Relaxed structures from a DFT study of Cu substituting for Ru at the coincidence interface of RuAl(110) with Ti-terminated TiN(111)

They can include metastable forms and reference structures, such as a clean host or a free molecule. Learned potentials proposed many of the starting structures, and made any amorphous part.

A periodic cell (Al78CuN63Ru77Ti84), relaxed in r2SCAN with the first 68 atoms held:
303
Lattice="-2.9827 8.4365 0 -17.8964 -4.2182 0 0.049 0.2962 22.4024" pbc="T T T"
N -12.57 -0.913 18.349
N -15.535 -0.338 18.343
N -14.607 4.693 18.337
N -14.542 -3.151 18.364
N -17.485 -2.55 18.403
N -9.612 -1.518 18.416
N -18.515 0.248 18.357
N -7.617 0.705 18.439
N -10.617 1.309 18.4
N -13.598 1.882 18.378
N -16.556 2.457 18.387
N -19.497 3.048 18.406
N -8.658 3.514 18.415
N -11.647 4.104 18.364
N -3.623 5.074 18.389
N -6.622 5.694 18.447
N -4.571 7.875 18.431
N -4.587 0.071 18.464
N -2.596 2.283 18.455
N -5.631 2.909 18.454
N -9.627 6.313 18.472
Ti -12.896 -2.577 19.523
Ti -15.791 -1.997 19.533
Ti -11.995 2.434 19.497
Ti -0.883 2.808 19.515
Ti -14.958 3.036 19.514
Ti -12.997 5.222 19.54
Ti -4.922 6.165 19.546
Ti -7.98 -0.923 19.558
Ti -10.929 -0.317 19.562
Ti -13.887 0.222 19.587
Ti -2.849 0.608 19.623
Ti -16.855 0.752 19.596
Ti -5.904 1.201 19.615
Ti -8.972 1.828 19.593
Ti -3.946 3.429 19.582
Ti -17.883 3.623 19.553
Ti -7.011 4.033 19.61
Ti -10.038 4.619 19.611
Ti -1.94 5.539 19.564
Ti -7.95 6.827 19.589
Ti -2.895 8.449 19.572
Ru -15.34 4.634 21.64
Ru -18.453 4.808 21.649
Ru -12.335 0.42 21.672
Ru -9.36 0.365 21.673
Ru -15.378 0.53 21.69
Ru -18.414 0.641 21.697
Ru -0.652 0.641 21.748
Ru -12.19 4.625 21.726
Ru -3.452 4.836 21.716
Ru -6.486 0.363 21.788
Ru -9.165 4.659 21.817
Ru -6.302 4.822 21.774
Al -10.859 -1.746 21.929
Al -13.932 -1.593 21.899
Al -17.003 -1.483 21.92
Ru -3.638 0.549 21.852
Al -13.752 2.548 21.922
Al -10.732 2.527 21.921
Al -16.845 2.63 21.941
Al -7.798 2.546 21.99
Al -4.996 2.647 22.024
Al -2.088 2.718 21.974
Al -19.919 2.755 21.967
Al -10.791 6.669 22.092
Al -4.99 6.977 22.1
Al -7.888 6.814 22.215
Al -16.954 -3.947 1.534
Ru -15.448 -1.873 1.534
Ru -12.423 -1.926 1.529
Al -13.905 0.192 1.496
Al -10.908 0.162 1.519
Al -16.935 0.251 1.506
Ru -15.398 2.313 1.54
Al -16.924 4.441 1.476
Al -13.886 4.386 1.502
Al -2.033 4.488 1.543
Ru -9.429 -1.956 1.601
Ru -18.444 -1.836 1.587
Al -7.96 0.178 1.609
Al -2.045 0.273 1.623
Ru -12.385 2.276 1.554
Ru -9.414 2.278 1.602
Ru -6.462 2.314 1.646
Ru -18.427 2.366 1.559
Ru -3.512 2.36 1.633
Al -10.886 4.367 1.595
Al -4.968 4.457 1.623
Ru -3.509 6.605 1.639
Al -5.017 0.222 1.68
Al -7.895 4.407 1.654
Ru -9.442 6.498 1.736
Ru -6.46 6.572 1.74
Al -13.923 -1.888 3.648
Ru -18.421 0.232 3.643
Ru -15.422 0.218 3.605
Ru -12.417 0.207 3.624
Ru -18.403 4.448 3.632
Ru -15.43 4.428 3.595
Al -16.919 -1.881 3.679
Al -10.937 -1.906 3.69
Ru -9.445 0.195 3.689
Ru -6.479 0.212 3.749
Ru -0.509 0.24 3.695
Al -19.893 2.345 3.722
Al -16.92 2.328 3.658
Al -13.916 2.319 3.657
Al -10.922 2.314 3.709
Al -2.009 2.34 3.74
Ru -12.426 4.417 3.663
Ru -9.426 4.424 3.714
Ru -3.489 4.454 3.71
Ru -3.491 0.234 3.754
Al -7.956 2.316 3.764
Al -4.982 2.333 3.781
Ru -6.456 4.44 3.754
Al -10.959 6.533 3.787
Al -7.955 6.551 3.838
Al -4.965 6.56 3.81
Al -16.922 0.208 5.699
Al -13.929 0.225 5.678
Al -16.895 4.435 5.735
Al -13.974 4.439 5.679
Al -10.921 4.444 5.748
Ru -18.393 -1.909 5.819
Ru -15.407 -1.901 5.761
Ru -12.425 -1.881 5.771
Al -10.925 0.227 5.752
Al -7.977 0.227 5.841
Al -1.981 0.212 5.837
Ru -18.397 2.314 5.802
Ru -15.432 2.327 5.755
Ru -12.446 2.375 5.801
Al -19.871 4.427 5.776
Al -1.992 4.424 5.79
Ru -9.458 -1.924 5.887
Al -4.979 0.228 5.865
Ru -9.459 2.349 5.852
Ru -6.477 2.34 5.896
Ru -3.481 2.321 5.878
Al -4.975 4.436 5.858
Al -7.979 4.453 5.858
Ru -3.466 6.534 5.866
Ru -9.467 6.565 5.898
Ru -6.463 6.551 5.906
Al -13.873 -1.895 7.838
Ru -15.437 0.176 7.774
Ru -12.456 0.295 7.787
Al -14.026 2.302 7.838
Al -16.859 -1.954 7.89
Al -10.976 -1.794 7.919
Ru -18.378 0.162 7.871
Ru -0.453 0.165 7.928
Ru -9.471 0.271 7.943
Al -16.91 2.311 7.885
Al -10.973 2.366 7.911
Ru -18.351 4.409 7.881
Ru -15.338 4.455 7.877
Cu -12.492 4.467 7.853
Ru -3.456 0.207 7.978
Ru -6.47 0.283 7.986
Al -19.848 2.283 7.966
Al -4.964 2.341 8.021
Al -1.949 2.278 7.979
Al -8.012 2.392 8.009
Ru -3.462 4.405 7.951
Ru -9.582 4.501 7.964
Ru -6.507 4.458 7.976
Al -4.953 6.517 8.003
Al -7.987 6.579 8.016
Al -10.949 6.656 8.01
Al -13.955 0.271 9.704
Al -16.851 0.09 9.815
Al -11.079 0.433 9.841
Al -19.741 4.349 9.936
Al -1.914 4.307 9.945
Al -16.833 4.425 9.881
Al -1.851 0.107 9.994
Al -4.919 0.219 10.017
Al -7.967 0.397 9.998
Ru -12.668 2.488 10.047
Al -4.988 4.439 9.968
Al -8.105 4.52 9.985
Al -14.069 4.556 9.985
Al -11.116 4.568 10.018
Ru -15.213 -1.915 10.06
Ru -12.368 -1.713 10.124
Ru -15.532 2.25 10.131
Ru -18.2 -2.015 10.166
Ru -18.382 2.231 10.197
Ru -9.655 2.45 10.186
Ru -3.42 6.422 10.216
Ru -6.463 6.529 10.222
Ru -9.51 6.65 10.232
Ru -9.497 -1.687 10.259
Ru -3.384 2.255 10.264
Ru -6.492 2.447 10.276
Ti -12.943 -2.594 12.299
Ti -16.003 -1.993 12.29
Ti -7.926 -1.068 12.349
Ti -10.86 -0.479 12.35
Ti -13.884 0.219 12.324
Ti -11.792 2.423 12.287
Ti -1.046 2.824 12.342
Ti -14.826 3.018 12.309
Ti -17.889 3.623 12.327
Ti -12.855 5.208 12.331
Ti -4.983 6.305 12.318
Ti -7.95 6.833 12.329
Ti -3.064 0.615 12.381
Ti -16.916 0.885 12.368
Ti -5.961 1.192 12.39
Ti -8.839 1.831 12.379
Ti -3.956 3.43 12.36
Ti -6.881 4.018 12.393
Ti -9.838 4.615 12.428
Ti -2.001 5.734 12.35
Ti -3.057 8.464 12.397
N -14.265 -1.458 13.449
N -12.207 0.733 13.433
N -11.233 -2.097 13.476
N -17.265 -0.823 13.483
N -9.239 0.131 13.497
N -1.37 1.168 13.51
N -15.214 1.354 13.465
N -4.314 1.768 13.548
N -18.214 1.978 13.523
N -10.193 2.945 13.547
N -13.174 3.532 13.495
N -2.341 4.007 13.507
N -16.204 4.139 13.46
N -5.283 4.597 13.525
N -19.24 4.769 13.457
N -8.237 5.173 13.537
N -11.216 5.74 13.517
N -6.283 -0.471 13.566
N -7.229 2.36 13.576
N -3.323 6.806 13.556
N -6.303 7.392 13.571
Ti -14.585 -3.138 14.641
Ti -17.563 -2.523 14.685
Ti -9.571 -1.551 14.701
Ti -12.57 -0.936 14.671
Ti -15.571 -0.326 14.668
Ti -18.568 0.299 14.701
Ti -7.614 0.674 14.745
Ti -10.569 1.269 14.687
Ti -13.539 1.857 14.651
Ti -2.644 2.297 14.72
Ti -16.532 2.487 14.676
Ti -19.524 3.113 14.705
Ti -11.563 4.084 14.725
Ti -14.565 4.695 14.679
Ti -3.64 5.133 14.716
Ti -6.617 5.709 14.724
Ti -9.577 6.294 14.733
Ti -4.631 7.93 14.746
Ti -4.641 0.085 14.77
Ti -5.607 2.892 14.757
Ti -8.571 3.495 14.765
N -12.905 -2.608 15.906
N -15.882 -2.007 15.921
N -10.92 -0.394 15.933
N -13.9 0.203 15.907
N -16.88 0.804 15.926
N -11.911 2.409 15.932
N -14.893 3.008 15.914
N -17.873 3.623 15.93
N -12.908 5.231 15.937
N -7.932 -0.992 15.98
N -2.971 0.623 15.992
N -5.948 1.224 16.007
N -8.928 1.818 15.978
N -0.976 2.821 15.954
N -3.964 3.43 15.982
N -6.943 4.041 15.999
N -9.924 4.64 15.981
N -1.971 5.636 15.956
N -4.957 6.248 15.987
N -7.935 6.848 16.005
N -2.964 8.45 15.959
Ti -14.213 -1.467 17.144
Ti -13.266 3.555 17.149
Ti -11.241 -2.058 17.171
Ti -17.205 -0.876 17.167
Ti -6.281 -0.451 17.241
Ti -9.281 0.163 17.214
Ti -12.26 0.758 17.181
Ti -1.291 1.14 17.227
Ti -15.222 1.344 17.189
Ti -18.197 1.921 17.197
Ti -7.27 2.355 17.24
Ti -10.271 2.961 17.189
Ti -2.313 3.941 17.207
Ti -16.23 4.161 17.155
Ti -5.304 4.564 17.236
Ti -19.194 4.758 17.192
Ti -11.268 5.78 17.224
Ti -3.269 6.755 17.213
Ti -6.264 7.377 17.246
Ti -4.268 1.754 17.271
Ti -8.296 5.192 17.258

A periodic cell (Al78CuN63Ru77Ti84), relaxed in r2SCAN with the first 68 atoms held:
303
Lattice="-2.9827 8.4365 0 -17.8964 -4.2182 0 0.049 0.2962 22.4024" pbc="T T T"
N -12.57 -0.913 18.349
N -15.535 -0.338 18.343
N -14.607 4.693 18.337
N -14.542 -3.151 18.364
N -17.485 -2.55 18.403
N -9.612 -1.518 18.416
N -18.515 0.248 18.357
N -7.617 0.705 18.439
N -10.617 1.309 18.4
N -13.598 1.882 18.378
N -16.556 2.457 18.387
N -19.497 3.048 18.406
N -8.658 3.514 18.415
N -11.647 4.104 18.364
N -3.623 5.074 18.389
N -6.622 5.694 18.447
N -4.571 7.875 18.431
N -4.587 0.071 18.464
N -2.596 2.283 18.455
N -5.631 2.909 18.454
N -9.627 6.313 18.472
Ti -12.896 -2.577 19.523
Ti -15.791 -1.997 19.533
Ti -11.995 2.434 19.497
Ti -0.883 2.808 19.515
Ti -14.958 3.036 19.514
Ti -12.997 5.222 19.54
Ti -4.922 6.165 19.546
Ti -7.98 -0.923 19.558
Ti -10.929 -0.317 19.562
Ti -13.887 0.222 19.587
Ti -2.849 0.608 19.623
Ti -16.855 0.752 19.596
Ti -5.904 1.201 19.615
Ti -8.972 1.828 19.593
Ti -3.946 3.429 19.582
Ti -17.883 3.623 19.553
Ti -7.011 4.033 19.61
Ti -10.038 4.619 19.611
Ti -1.94 5.539 19.564
Ti -7.95 6.827 19.589
Ti -2.895 8.449 19.572
Ru -15.34 4.634 21.64
Ru -18.453 4.808 21.649
Ru -12.335 0.42 21.672
Ru -9.36 0.365 21.673
Ru -15.378 0.53 21.69
Ru -18.414 0.641 21.697
Ru -0.652 0.641 21.748
Ru -12.19 4.625 21.726
Ru -3.452 4.836 21.716
Ru -6.486 0.363 21.788
Ru -9.165 4.659 21.817
Ru -6.302 4.822 21.774
Al -10.859 -1.746 21.929
Al -13.932 -1.593 21.899
Al -17.003 -1.483 21.92
Ru -3.638 0.549 21.852
Al -13.752 2.548 21.922
Al -10.732 2.527 21.921
Al -16.845 2.63 21.941
Al -7.798 2.546 21.99
Al -4.996 2.647 22.024
Al -2.088 2.718 21.974
Al -19.919 2.755 21.967
Al -10.791 6.669 22.092
Al -4.99 6.977 22.1
Al -7.888 6.814 22.215
Al -16.952 -3.949 1.534
Ru -15.446 -1.877 1.534
Ru -12.424 -1.934 1.526
Al -16.933 0.248 1.507
Al -13.908 0.19 1.492
Al -10.913 0.16 1.499
Ru -15.398 2.31 1.541
Al -16.918 4.437 1.488
Al -13.888 4.383 1.505
Al -2.032 4.486 1.544
Ru -9.429 -1.959 1.602
Ru -18.442 -1.838 1.587
Al -7.956 0.179 1.599
Al -2.04 0.271 1.615
Ru -12.386 2.276 1.555
Ru -9.415 2.286 1.602
Ru -6.462 2.315 1.644
Ru -18.425 2.364 1.56
Ru -3.511 2.358 1.634
Al -10.882 4.37 1.603
Al -4.97 4.454 1.628
Ru -3.507 6.602 1.639
Al -5.017 0.221 1.674
Al -7.902 4.408 1.671
Ru -9.441 6.496 1.732
Ru -6.46 6.564 1.741
Al -13.921 -1.899 3.645
Ru -18.416 0.229 3.645
Ru -15.42 0.213 3.609
Ru -12.419 0.201 3.614
Ru -18.403 4.443 3.635
Ru -15.414 4.421 3.619
Al -16.919 -1.886 3.679
Al -10.939 -1.911 3.683
Ru -9.458 0.2 3.654
Ru -6.474 0.21 3.742
Ru -3.48 0.228 3.735
Ru -0.507 0.235 3.693
Al -19.893 2.339 3.723
Al -16.916 2.326 3.658
Al -13.915 2.313 3.659
Al -10.925 2.318 3.707
Al -2.007 2.337 3.743
Ru -12.429 4.413 3.665
Ru -9.439 4.422 3.74
Ru -3.486 4.448 3.711
Al -7.951 2.318 3.768
Al -4.983 2.328 3.788
Ru -6.455 4.429 3.762
Al -10.952 6.532 3.781
Al -7.956 6.541 3.839
Al -4.964 6.549 3.81
Al -16.916 0.201 5.707
Al -13.92 0.217 5.683
Al -10.925 0.234 5.733
Al -16.904 4.428 5.736
Al -13.931 4.441 5.749
Ru -18.389 -1.915 5.821
Ru -15.406 -1.908 5.758
Ru -12.424 -1.886 5.766
Ru -9.46 -1.873 5.837
Al -8.007 0.23 5.76
Al -4.943 0.221 5.811
Al -1.986 0.206 5.833
Ru -18.395 2.307 5.802
Ru -15.428 2.321 5.758
Ru -12.441 2.344 5.778
Ru -9.456 2.353 5.848
Al -19.878 4.419 5.777
Al -1.988 4.416 5.789
Al -10.957 4.459 5.809
Ru -6.476 2.284 5.941
Ru -3.48 2.313 5.882
Al -7.963 4.445 5.866
Al -4.975 4.419 5.859
Ru -6.462 6.543 5.906
Ru -3.465 6.526 5.867
Ru -9.462 6.601 5.928
Al -13.878 -1.899 7.835
Ru -15.416 0.185 7.776
Ru -12.421 0.26 7.786
Al -13.981 2.339 7.846
Al -16.856 -1.952 7.889
Al -10.935 -1.854 7.91
Ru -18.372 0.156 7.874
Cu -6.475 0.242 7.949
Ru -0.474 0.163 7.93
Ru -9.401 0.286 7.918
Al -16.914 2.301 7.891
Al -10.987 2.39 7.91
Ru -18.374 4.401 7.881
Ru -15.419 4.441 7.867
Ru -12.477 4.461 7.913
Ru -3.516 0.202 7.977
Al -19.849 2.283 7.967
Al -1.957 2.272 7.979
Al -8.031 2.43 8.01
Al -4.935 2.358 8.023
Ru -6.477 4.426 7.989
Ru -3.448 4.413 7.951
Ru -9.509 4.511 7.963
Al -7.936 6.526 8.015
Al -4.957 6.514 8.002
Al -11.015 6.559 7.992
Al -13.936 0.234 9.7
Al -16.842 0.072 9.816
Al -11.012 0.384 9.816
Al -19.749 4.339 9.938
Al -1.913 4.304 9.948
Al -16.834 4.404 9.89
Al -14.033 4.502 9.926
Al -1.866 0.107 9.991
Al -8.014 0.383 10.025
Al -4.972 4.431 9.976
Al -11.106 4.531 9.996
Al -8.102 4.536 9.996
Ru -15.208 -1.935 10.065
Ru -12.353 -1.746 10.13
Al -4.874 0.214 10.063
Ru -15.528 2.226 10.14
Ru -12.66 2.386 10.093
Ru -18.206 -2.023 10.165
Ru -9.475 -1.747 10.229
Ru -18.381 2.22 10.201
Ru -9.631 2.444 10.183
Ru -3.421 6.424 10.216
Ru -6.458 6.517 10.22
Ru -9.495 6.703 10.184
Ru -3.396 2.26 10.256
Ru -6.507 2.429 10.261
Ti -12.953 -2.582 12.298
Ti -16.006 -1.988 12.292
Ti -13.891 0.229 12.325
Ti -11.8 2.436 12.302
Ti -1.045 2.825 12.343
Ti -14.827 3.023 12.304
Ti -17.893 3.628 12.331
Ti -12.868 5.227 12.322
Ti -4.98 6.3 12.322
Ti -7.945 6.828 12.329
Ti -7.933 -1.066 12.355
Ti -10.88 -0.458 12.354
Ti -3.061 0.615 12.388
Ti -16.918 0.892 12.367
Ti -5.963 1.183 12.39
Ti -8.842 1.829 12.382
Ti -3.95 3.434 12.372
Ti -6.875 4.008 12.379
Ti -9.844 4.619 12.421
Ti -2 5.737 12.351
Ti -3.059 8.466 12.399
N -12.212 0.742 13.44
N -11.24 -2.085 13.475
N -14.269 -1.451 13.451
N -17.267 -0.819 13.484
N -9.243 0.133 13.5
N -1.369 1.168 13.513
N -15.217 1.362 13.467
N -4.315 1.766 13.549
N -18.215 1.982 13.525
N -10.191 2.952 13.548
N -13.18 3.54 13.496
N -2.338 4.008 13.509
N -16.207 4.147 13.459
N -5.283 4.594 13.525
N -19.243 4.773 13.46
N -8.236 5.168 13.531
N -11.222 5.745 13.513
N -6.283 -0.474 13.562
N -7.23 2.359 13.572
N -3.323 6.807 13.558
N -6.304 7.391 13.568
Ti -14.588 -3.135 14.642
Ti -17.565 -2.521 14.687
Ti -9.574 -1.548 14.7
Ti -12.574 -0.931 14.673
Ti -15.574 -0.321 14.669
Ti -18.57 0.301 14.701
Ti -7.614 0.673 14.744
Ti -10.57 1.275 14.69
Ti -13.542 1.863 14.655
Ti -2.643 2.295 14.723
Ti -16.534 2.491 14.676
Ti -19.526 3.115 14.707
Ti -11.564 4.093 14.723
Ti -14.568 4.7 14.673
Ti -3.64 5.132 14.717
Ti -6.616 5.704 14.718
Ti -9.579 6.295 14.729
Ti -4.633 7.929 14.748
Ti -4.642 0.082 14.771
Ti -5.607 2.892 14.755
Ti -8.57 3.499 14.76
N -12.906 -2.606 15.907
N -15.884 -2.004 15.922
N -10.921 -0.391 15.934
N -13.903 0.207 15.909
N -16.881 0.807 15.927
N -11.912 2.413 15.933
N -14.895 3.013 15.915
N -17.874 3.625 15.931
N -12.91 5.234 15.936
N -7.933 -0.992 15.979
N -2.972 0.622 15.993
N -5.949 1.224 16.006
N -8.928 1.82 15.977
N -0.977 2.822 15.955
N -3.965 3.429 15.982
N -6.942 4.04 15.998
N -9.925 4.64 15.979
N -1.971 5.637 15.958
N -4.958 6.248 15.987
N -7.935 6.846 16.003
N -2.965 8.451 15.96
Ti -14.213 -1.466 17.144
Ti -13.265 3.557 17.148
Ti -11.241 -2.057 17.172
Ti -17.206 -0.876 17.168
Ti -6.282 -0.451 17.241
Ti -9.281 0.163 17.213
Ti -12.261 0.759 17.183
Ti -1.291 1.139 17.228
Ti -15.222 1.345 17.189
Ti -18.197 1.922 17.198
Ti -7.271 2.355 17.24
Ti -10.272 2.961 17.191
Ti -2.313 3.941 17.208
Ti -16.231 4.162 17.155
Ti -5.304 4.565 17.236
Ti -19.194 4.759 17.193
Ti -11.269 5.78 17.224
Ti -3.269 6.755 17.214
Ti -6.265 7.377 17.247
Ti -4.268 1.753 17.271
Ti -8.296 5.192 17.257

A periodic cell (Al78CuN63Ru77Ti84), relaxed in r2SCAN with the first 68 atoms held:
303
Lattice="-2.9827 8.4365 0 -17.8964 -4.2182 0 0.049 0.2962 22.4024" pbc="T T T"
N -12.57 -0.913 18.349
N -15.535 -0.338 18.343
N -14.607 4.693 18.337
N -14.542 -3.151 18.364
N -17.485 -2.55 18.403
N -9.612 -1.518 18.416
N -18.515 0.248 18.357
N -7.617 0.705 18.439
N -10.617 1.309 18.4
N -13.598 1.882 18.378
N -16.556 2.457 18.387
N -19.497 3.048 18.406
N -8.658 3.514 18.415
N -11.647 4.104 18.364
N -3.623 5.074 18.389
N -6.622 5.694 18.447
N -4.571 7.875 18.431
N -4.587 0.071 18.464
N -2.596 2.283 18.455
N -5.631 2.909 18.454
N -9.627 6.313 18.472
Ti -12.896 -2.577 19.523
Ti -15.791 -1.997 19.533
Ti -11.995 2.434 19.497
Ti -0.883 2.808 19.515
Ti -14.958 3.036 19.514
Ti -12.997 5.222 19.54
Ti -4.922 6.165 19.546
Ti -7.98 -0.923 19.558
Ti -10.929 -0.317 19.562
Ti -13.887 0.222 19.587
Ti -2.849 0.608 19.623
Ti -16.855 0.752 19.596
Ti -5.904 1.201 19.615
Ti -8.972 1.828 19.593
Ti -3.946 3.429 19.582
Ti -17.883 3.623 19.553
Ti -7.011 4.033 19.61
Ti -10.038 4.619 19.611
Ti -1.94 5.539 19.564
Ti -7.95 6.827 19.589
Ti -2.895 8.449 19.572
Ru -15.34 4.634 21.64
Ru -18.453 4.808 21.649
Ru -12.335 0.42 21.672
Ru -9.36 0.365 21.673
Ru -15.378 0.53 21.69
Ru -18.414 0.641 21.697
Ru -0.652 0.641 21.748
Ru -12.19 4.625 21.726
Ru -3.452 4.836 21.716
Ru -6.486 0.363 21.788
Ru -9.165 4.659 21.817
Ru -6.302 4.822 21.774
Al -10.859 -1.746 21.929
Al -13.932 -1.593 21.899
Al -17.003 -1.483 21.92
Ru -3.638 0.549 21.852
Al -13.752 2.548 21.922
Al -10.732 2.527 21.921
Al -16.845 2.63 21.941
Al -7.798 2.546 21.99
Al -4.996 2.647 22.024
Al -2.088 2.718 21.974
Al -19.919 2.755 21.967
Al -10.791 6.669 22.092
Al -4.99 6.977 22.1
Al -7.888 6.814 22.215
Al -16.957 -3.953 1.533
Ru -15.449 -1.882 1.533
Ru -12.426 -1.936 1.526
Al -16.937 0.245 1.507
Al -13.918 0.188 1.482
Al -10.908 0.157 1.506
Ru -15.402 2.308 1.541
Al -16.919 4.434 1.488
Al -13.888 4.381 1.509
Al -2.033 4.483 1.544
Ru -9.431 -1.963 1.6
Ru -18.445 -1.842 1.587
Al -7.959 0.172 1.6
Al -2.047 0.267 1.624
Ru -12.387 2.275 1.558
Ru -9.416 2.278 1.598
Ru -6.465 2.31 1.646
Ru -18.428 2.36 1.561
Ru -3.512 2.354 1.633
Al -10.887 4.365 1.605
Al -4.97 4.451 1.624
Ru -3.51 6.598 1.639
Al -5.013 0.217 1.669
Al -7.908 4.403 1.669
Ru -9.442 6.487 1.737
Ru -6.461 6.564 1.741
Al -13.93 -1.909 3.644
Ru -18.422 0.221 3.647
Ru -15.427 0.207 3.606
Ru -12.438 0.193 3.593
Ru -18.409 4.434 3.632
Ru -15.418 4.417 3.618
Al -16.923 -1.893 3.679
Al -10.939 -1.915 3.684
Ru -9.444 0.192 3.672
Ru -6.467 0.201 3.73
Ru -0.514 0.228 3.696
Al -19.897 2.332 3.722
Al -16.92 2.32 3.66
Al -13.921 2.311 3.66
Al -10.928 2.304 3.708
Al -2.013 2.327 3.742
Ru -12.432 4.409 3.672
Ru -9.447 4.406 3.743
Ru -3.488 4.443 3.711
Ru -3.496 0.219 3.754
Al -7.96 2.309 3.769
Al -4.982 2.325 3.781
Ru -6.459 4.428 3.754
Al -10.958 6.521 3.784
Al -7.961 6.528 3.84
Al -4.969 6.546 3.811
Al -16.921 0.191 5.71
Al -13.926 0.207 5.676
Al -10.976 0.216 5.665
Al -16.912 4.417 5.73
Ru -18.398 -1.927 5.819
Ru -15.415 -1.918 5.758
Ru -12.432 -1.897 5.764
Al -7.941 0.22 5.776
Al -1.992 0.194 5.841
Ru -18.403 2.296 5.803
Ru -15.435 2.311 5.76
Ru -12.448 2.334 5.779
Al -19.882 4.411 5.774
Al -13.934 4.437 5.751
Al -10.965 4.439 5.818
Al -1.994 4.404 5.796
Ru -9.463 -1.847 5.869
Al -4.99 0.208 5.869
Ru -9.469 2.288 5.889
Ru -6.478 2.32 5.895
Ru -3.485 2.302 5.882
Al -7.98 4.424 5.858
Al -4.973 4.418 5.851
Ru -9.473 6.546 5.901
Ru -6.47 6.532 5.909
Ru -3.47 6.516 5.868
Al -13.886 -1.915 7.831
Ru -15.413 0.172 7.778
Ru -12.384 0.25 7.78
Al -13.981 2.333 7.842
Al -16.859 -1.963 7.889
Al -10.986 -1.908 7.904
Ru -18.377 0.138 7.88
Ru -0.468 0.147 7.929
Cu -9.474 0.266 7.868
Al -16.923 2.276 7.891
Al -11.042 2.423 7.917
Ru -18.381 4.382 7.879
Ru -15.438 4.414 7.864
Ru -12.488 4.487 7.922
Ru -6.551 0.234 7.986
Ru -3.48 0.186 7.986
Al -19.859 2.254 7.971
Al -4.987 2.304 8.023
Al -1.958 2.254 7.98
Al -7.966 2.393 8.003
Ru -9.497 4.442 7.971
Ru -3.468 4.378 7.953
Ru -6.485 4.45 7.97
Al -10.955 6.536 8.003
Al -4.954 6.506 8.006
Al -7.994 6.554 8.02
Al -13.933 0.217 9.691
Al -16.844 0.052 9.82
Al -11.07 0.362 9.845
Al -19.751 4.316 9.941
Al -1.928 4.28 9.949
Al -16.844 4.381 9.892
Al -14.052 4.479 9.921
Al -1.859 0.085 9.995
Al -4.95 0.193 10.013
Al -7.972 0.339 10.03
Al -5.004 4.409 9.976
Al -11.105 4.498 9.994
Al -8.078 4.487 9.997
Ru -15.213 -1.953 10.059
Ru -12.368 -1.773 10.111
Ru -15.53 2.205 10.14
Ru -12.664 2.379 10.087
Ru -18.21 -2.043 10.168
Ru -9.504 -1.75 10.197
Ru -18.385 2.196 10.201
Ru -9.642 2.369 10.159
Ru -3.429 6.395 10.219
Ru -6.469 6.515 10.225
Ru -9.518 6.601 10.243
Ru -3.4 2.228 10.266
Ru -6.522 2.403 10.265
Ti -12.95 -2.58 12.299
Ti -16.003 -1.987 12.289
Ti -13.885 0.234 12.319
Ti -11.799 2.439 12.306
Ti -1.041 2.828 12.343
Ti -14.822 3.025 12.302
Ti -17.894 3.63 12.334
Ti -12.855 5.239 12.3
Ti -1.999 5.737 12.348
Ti -4.981 6.306 12.319
Ti -7.944 6.833 12.331
Ti -7.908 -1.064 12.371
Ti -10.866 -0.449 12.366
Ti -3.063 0.619 12.38
Ti -16.914 0.896 12.366
Ti -5.953 1.202 12.395
Ti -8.829 1.838 12.375
Ti -3.95 3.437 12.363
Ti -6.875 4.028 12.41
Ti -9.835 4.621 12.415
Ti -3.059 8.468 12.4
N -14.267 -1.448 13.448
N -12.207 0.745 13.441
N -16.259 -3.66 13.459
N -11.235 -2.084 13.469
N -17.264 -0.816 13.482
N -9.234 0.143 13.496
N -1.368 1.172 13.512
N -15.212 1.364 13.466
N -18.213 1.984 13.526
N -10.187 2.952 13.543
N -13.175 3.547 13.49
N -2.336 4.01 13.508
N -16.204 4.149 13.455
N -5.277 4.601 13.53
N -8.235 5.175 13.54
N -11.214 5.745 13.511
N -6.28 -0.465 13.566
N -4.308 1.772 13.553
N -7.225 2.366 13.579
N -3.322 6.81 13.558
N -6.301 7.396 13.573
Ti -14.586 -3.132 14.642
Ti -17.562 -2.518 14.686
Ti -9.572 -1.543 14.697
Ti -12.572 -0.928 14.67
Ti -15.57 -0.32 14.666
Ti -18.566 0.304 14.701
Ti -7.612 0.679 14.747
Ti -10.565 1.278 14.691
Ti -13.539 1.863 14.653
Ti -2.641 2.299 14.722
Ti -16.531 2.495 14.676
Ti -19.523 3.117 14.707
Ti -11.564 4.098 14.721
Ti -14.562 4.704 14.666
Ti -3.638 5.136 14.716
Ti -6.612 5.712 14.728
Ti -9.573 6.296 14.734
Ti -4.631 7.933 14.748
Ti -4.641 0.086 14.771
Ti -5.603 2.895 14.762
Ti -8.569 3.501 14.766
N -12.904 -2.605 15.905
N -15.882 -2.002 15.921
N -10.919 -0.391 15.932
N -13.9 0.208 15.907
N -16.878 0.808 15.926
N -11.911 2.415 15.931
N -14.892 3.015 15.913
N -17.872 3.627 15.931
N -12.908 5.236 15.933
N -7.932 -0.99 15.98
N -2.97 0.625 15.993
N -5.947 1.226 16.009
N -8.927 1.822 15.979
N -0.975 2.824 15.954
N -3.962 3.432 15.984
N -6.942 4.043 16.001
N -9.924 4.642 15.98
N -1.969 5.639 15.957
N -4.955 6.251 15.989
N -7.934 6.85 16.006
N -2.963 8.453 15.96
Ti -14.212 -1.464 17.143
Ti -13.265 3.557 17.148
Ti -11.24 -2.057 17.17
Ti -17.205 -0.875 17.167
Ti -6.281 -0.449 17.243
Ti -9.281 0.164 17.215
Ti -12.26 0.759 17.182
Ti -1.29 1.141 17.228
Ti -15.221 1.345 17.188
Ti -18.196 1.922 17.198
Ti -7.27 2.356 17.241
Ti -10.272 2.963 17.189
Ti -2.312 3.941 17.208
Ti -16.23 4.163 17.154
Ti -5.303 4.565 17.238
Ti -19.193 4.76 17.192
Ti -11.268 5.781 17.223
Ti -3.269 6.755 17.213
Ti -6.264 7.378 17.248
Ti -4.267 1.754 17.272
Ti -8.296 5.193 17.258
